Relaxed structures: Im-3 IrAs3(110) on I-42d CuInSe2(110)

1 cell of IrAs3(110) on 1 of CuInSe2(110), with [1-11] along [1-11]; the film is strained by −3.3% and −3.6% in the plane and +2.7% along its normal. The learned potential PET-MAD placed the film on the substrate, for up to three pairs of terminations. DFT then relaxed up to 6 Å on each side of the interface, with the rest of the substrate held and the rest of the film rigid, and the same atoms of each slab alone.

The interface (48 As, 11 Cu, 11 In, 16 Ir and 22 Se atoms), relaxed in r2SCAN+rVV10:
108
Lattice="7.1032 0 0 -2.3901 6.689 0 0 0 60.48" pbc="T T F"
Se 2.552 0.927 7.08
Se 4.715 4.078 7.247
Cu 2.667 3.074 7.968
In -1.908 6.515 7.951
Cu 3.309 0.126 9.189
Se 1.193 4.343 9.292
In 5.916 3.265 9.394
Se 5.732 0.689 9.524
Se 2.285 0.762 11.293
In 2.359 3.377 11.416
Cu 4.705 6.684 11.4
Se 4.801 4.273 11.55
Se 5.988 0.937 13.341
In 3.552 0 13.464
Cu -1.195 3.345 13.464
Se 1.099 4.08 13.588
Se 4.65 4.08 15.387
In 0 0 15.51
Cu 2.357 3.345 15.51
Se 2.436 0.937 15.634
Se 1.241 4.282 17.432
Cu 3.552 0 17.556
In -1.195 3.345 17.556
Se 5.845 0.735 17.679
Se 2.294 0.735 19.478
Cu 0 0 19.601
In 2.357 3.345 19.601
Se 4.793 4.282 19.725
Se 5.988 0.937 21.524
In 3.552 0 21.647
Cu -1.195 3.345 21.647
Se 1.099 4.08 21.771
Se 4.642 4.127 23.557
Cu 2.367 3.356 23.699
In 7.017 0.047 23.778
Se 2.383 0.935 23.754
Cu 1.129 6.411 25.488
Se 1.293 4.064 25.717
In 5.864 3.44 25.765
Se 5.614 0.82 25.894
Se 1.935 0.435 27.188
Se 4.586 4.475 27.82
Cu 6.765 0.429 28.033
In 2.371 2.936 28.008
Ir -0.646 5.694 29.184
As 0.689 3.797 29.899
As 6.233 1.77 29.975
As 3.014 0.706 30.248
As 4.215 3.291 31.235
As -1.683 5.372 31.274
As 2.023 6.328 32.003
Ir 6.607 0.583 32.145
Ir 1.905 3.929 32.071
As 1.674 1.554 32.159
As -0.203 4.415 33.102
As 5.516 2.439 33.16
As 3.05 0.608 33.925
As 3.011 4.091 34.27
As 4.46 6.146 34.3
Ir 4.271 2.248 35.211
Ir -0.472 5.593 35.211
As 5.533 0.401 36.126
As 1.687 5.029 36.127
As 5.48 3.9 36.467
As 1.697 0.091 37.344
As 3.083 2.057 37.344
As -0.278 2.953 38.247
Ir 6.645 0.577 38.293
Ir 1.898 3.924 38.293
As 4.074 4.891 38.338
As 4.487 1.066 39.24
As 0.712 5.788 39.242
As 5.421 3.942 40.116
As 0.655 0.748 40.459
As 2.11 2.812 40.458
Ir 4.274 2.249 41.376
Ir -0.475 5.593 41.376
As 6.434 1.685 42.292
As 0.786 3.746 42.29
As 3.123 0.556 42.632
As 4.054 3.435 43.509
As -1.664 5.401 43.509
As 2.079 6.298 44.412
Ir 6.644 0.579 44.458
As 1.718 1.546 44.503
Ir 1.898 3.922 44.458
As 5.459 2.443 45.407
As -0.26 4.411 45.405
As 3.065 0.597 46.281
As 3.011 4.093 46.624
As 4.466 6.157 46.623
Ir 4.271 2.248 47.54
Ir -0.472 5.593 47.54
As 5.529 0.396 48.459
As 1.688 5.035 48.469
As 5.481 3.9 48.825
As 1.682 0.14 49.58
As 3.06 2.106 49.652
Ir 6.686 0.539 50.618
As -0.266 2.909 50.58
Ir 1.882 3.935 50.659
As 4.118 4.845 50.752
As 4.481 1.006 51.45
As 0.517 5.868 51.486
As 5.554 3.867 52.537
As 0.961 0.542 52.755
As 1.986 2.777 52.856
Ir 4.185 2.187 53.388

The strained slab of Im-3 IrAs3(110) alone (48 As and 16 Ir atoms), relaxed in r2SCAN+rVV10:
64
Lattice="7.1032 0 0 -2.3901 6.689 0 0 0 38.4" pbc="T T F"
Ir -0.569 5.481 7.145
As 0.752 3.635 7.66
As 6.014 1.871 7.835
As 2.921 0.644 8.023
As 4.147 3.276 9.092
As -1.76 5.373 9.095
As 1.95 6.304 9.801
Ir 6.518 0.588 9.939
Ir 1.854 3.891 9.891
As 1.607 1.52 9.973
As -0.253 4.402 10.914
As 5.453 2.434 10.994
As 2.987 0.586 11.743
As 2.945 4.078 12.102
As 4.396 6.132 12.116
Ir 4.208 2.229 13.034
Ir -0.536 5.574 13.035
As 5.469 0.382 13.949
As 1.624 5.01 13.95
As 5.416 3.881 14.291
As 1.634 0.072 15.168
As 3.019 2.038 15.167
Ir 6.582 0.558 16.116
As -0.341 2.934 16.071
Ir 1.834 3.905 16.117
As 4.011 4.872 16.162
As 4.424 1.047 17.064
As 0.649 5.769 17.065
As 5.358 3.923 17.939
As 0.591 0.729 18.283
As 2.046 2.793 18.282
Ir 4.211 2.23 19.199
Ir -0.539 5.574 19.199
As 6.371 1.666 20.115
As 0.723 3.727 20.114
As 3.06 0.537 20.455
As 3.991 3.416 21.332
As -1.727 5.382 21.332
As 2.016 6.279 22.235
Ir 6.581 0.56 22.281
As 1.654 1.527 22.326
Ir 1.835 3.903 22.281
As 5.395 2.424 23.23
As -0.323 4.392 23.228
As 3.002 0.578 24.104
As 2.948 4.074 24.447
As 4.403 6.138 24.446
Ir 4.208 2.229 25.364
Ir -0.536 5.574 25.364
As 5.466 0.377 26.283
As 1.624 5.016 26.292
As 5.418 3.881 26.649
As 1.618 0.121 27.403
As 2.997 2.087 27.476
Ir 6.622 0.52 28.442
As -0.329 2.89 28.404
Ir 1.819 3.916 28.483
As 4.054 4.826 28.576
As 4.418 0.987 29.273
As 0.453 5.849 29.31
As 5.491 3.848 30.361
As 0.898 0.523 30.578
As 1.923 2.758 30.68
Ir 4.122 2.168 31.211

The interface (48 As, 11 Cu, 11 In, 16 Ir and 22 Se atoms), relaxed in r2SCAN+rVV10:
108
Lattice="7.1032 0 0 -2.3901 6.689 0 0 0 60.48" pbc="T T F"
Se 2.552 0.927 7.093
Se 4.715 4.078 7.26
Cu 2.667 3.074 7.981
In -1.908 6.515 7.964
Cu 3.309 0.126 9.202
Se 1.193 4.343 9.305
In 5.916 3.265 9.407
Se 5.732 0.689 9.537
Se 2.285 0.762 11.306
In 2.359 3.377 11.429
Cu 4.705 6.684 11.412
Se 4.801 4.273 11.563
Se 5.988 0.937 13.354
In 3.552 0 13.477
Cu -1.195 3.345 13.477
Se 1.099 4.08 13.601
Se 4.65 4.08 15.399
In 0 0 15.523
Cu 2.357 3.345 15.523
Se 2.436 0.937 15.646
Se 1.241 4.282 17.445
Cu 3.552 0 17.569
In -1.195 3.345 17.569
Se 5.845 0.735 17.692
Se 2.294 0.735 19.491
Cu 0 0 19.614
In 2.357 3.345 19.614
Se 4.793 4.282 19.738
Se 5.988 0.937 21.536
In 3.552 0 21.66
Cu -1.195 3.345 21.66
Se 1.099 4.08 21.784
Se 4.596 4.085 23.498
In 4.715 6.676 23.7
Se 2.435 0.937 23.812
Cu 2.314 3.349 23.755
In -1.182 3.433 25.64
Se 1.282 4.231 25.739
Cu 1.162 6.61 25.689
Se 5.841 0.776 25.857
Se 2.325 0.856 27.487
Se 4.549 4.271 27.642
Cu 0.065 0.046 27.742
In 1.195 3.429 28.379
Ir 5.739 2.503 28.981
As 3.816 1.145 29.339
As 6.699 0.567 29.986
As 2.517 5.549 30.018
As 2.22 2.321 30.768
As 5.378 3.614 31.035
As -0.206 5.579 31.081
Ir 0.886 0.739 32.028
Ir 3.178 4.12 32.018
As -0.422 2.574 32.897
As 1.008 4.628 32.948
As 4.372 5.79 33.275
As 2.062 0.951 34.149
As 3.445 2.917 34.13
As 5.414 0.05 35.041
Ir 5.595 2.426 35.086
As -1.328 4.801 35.131
Ir 0.849 5.768 35.087
As 0.65 1.937 36.034
As 2.035 3.904 36.035
As 4.428 5.75 36.909
As 3.027 0.191 37.252
As 4.482 2.254 37.253
Ir 0.862 0.754 38.169
Ir 3.222 4.099 38.169
As 5.806 1.318 39.085
As 1.961 5.946 39.084
As 2.014 2.447 39.425
As 4.411 4.29 40.302
As -1.307 6.256 40.302
As 0.668 3.394 41.205
As 3.419 1.456 41.296
Ir 5.596 2.424 41.251
Ir 0.848 5.77 41.251
As 6.781 0.559 42.2
As 3.006 5.281 42.198
As 2.072 2.405 43.074
As 5.384 3.535 43.416
As -0.265 5.599 43.417
Ir 0.865 0.754 44.334
Ir 3.219 4.098 44.334
As -0.396 2.602 45.248
As 1.059 4.663 45.249
As 4.37 5.792 45.59
As 2.054 0.946 46.467
As 3.439 2.912 46.467
As 5.414 0.05 47.37
Ir 5.595 2.426 47.415
Ir 0.849 5.768 47.416
As -1.328 4.801 47.461
As 0.65 1.954 48.357
As 2.04 3.912 48.364
As 4.431 5.759 49.228
As 3.008 0.178 49.582
As 4.463 2.203 49.55
Ir 0.838 0.782 50.485
Ir 3.263 4.073 50.473
As 5.764 1.425 51.434
As 2.072 5.966 51.382
As 1.811 2.614 51.742
As 4.783 3.918 52.526
As -1.322 6.072 52.462
Ir 0.809 5.865 53.331
As 0.433 3.581 53.43

The strained slab of Im-3 IrAs3(110) alone (48 As and 16 Ir atoms), relaxed in r2SCAN+rVV10:
64
Lattice="7.1032 0 0 -2.3901 6.689 0 0 0 38.4" pbc="T T F"
As 3.86 1.131 7.143
Ir 5.777 2.409 7.1
As 6.895 0.507 7.804
As 2.769 5.496 7.889
As 2.557 2.08 8.932
As 5.402 3.612 9.026
As -0.149 5.552 8.965
Ir 0.952 0.704 9.983
Ir 3.205 4.096 9.971
As -0.385 2.537 10.842
As 1.038 4.619 10.868
As 4.391 5.777 11.225
As 2.078 0.922 12.136
As 3.457 2.895 12.115
As 5.435 0.018 12.997
Ir 5.616 2.394 13.043
Ir 0.87 5.737 13.043
As -1.307 4.77 13.088
As 0.671 1.905 13.99
As 2.056 3.873 13.992
As 4.449 5.719 14.866
As 3.048 0.159 15.208
As 4.503 2.223 15.209
Ir 0.883 0.723 16.126
Ir 3.243 4.067 16.126
As 5.827 1.287 17.042
As 1.982 5.915 17.04
As 2.035 2.416 17.382
As 4.432 4.259 18.259
As -1.286 6.225 18.259
Ir 5.617 2.392 19.208
As 0.689 3.363 19.162
Ir 0.869 5.739 19.207
As 3.44 1.425 19.253
As 6.802 0.528 20.157
As 3.027 5.25 20.155
As 2.093 2.374 21.03
As 5.405 3.504 21.373
As -0.244 5.568 21.374
Ir 0.886 0.723 22.29
Ir 3.24 4.067 22.29
As -0.375 2.57 23.205
As 1.08 4.631 23.206
As 4.391 5.76 23.546
As 2.075 0.914 24.423
As 3.46 2.881 24.424
As 5.435 0.018 25.326
Ir 5.616 2.394 25.372
As -1.307 4.77 25.417
Ir 0.87 5.737 25.373
As 0.671 1.923 26.313
As 2.061 3.88 26.321
As 4.452 5.728 27.185
As 3.029 0.146 27.539
As 4.484 2.171 27.507
Ir 0.86 0.751 28.442
Ir 3.284 4.042 28.43
As 2.093 5.935 29.338
As 5.785 1.394 29.391
As 1.833 2.583 29.698
As -1.301 6.041 30.418
As 4.805 3.887 30.482
Ir 0.83 5.834 31.288
As 0.454 3.549 31.387
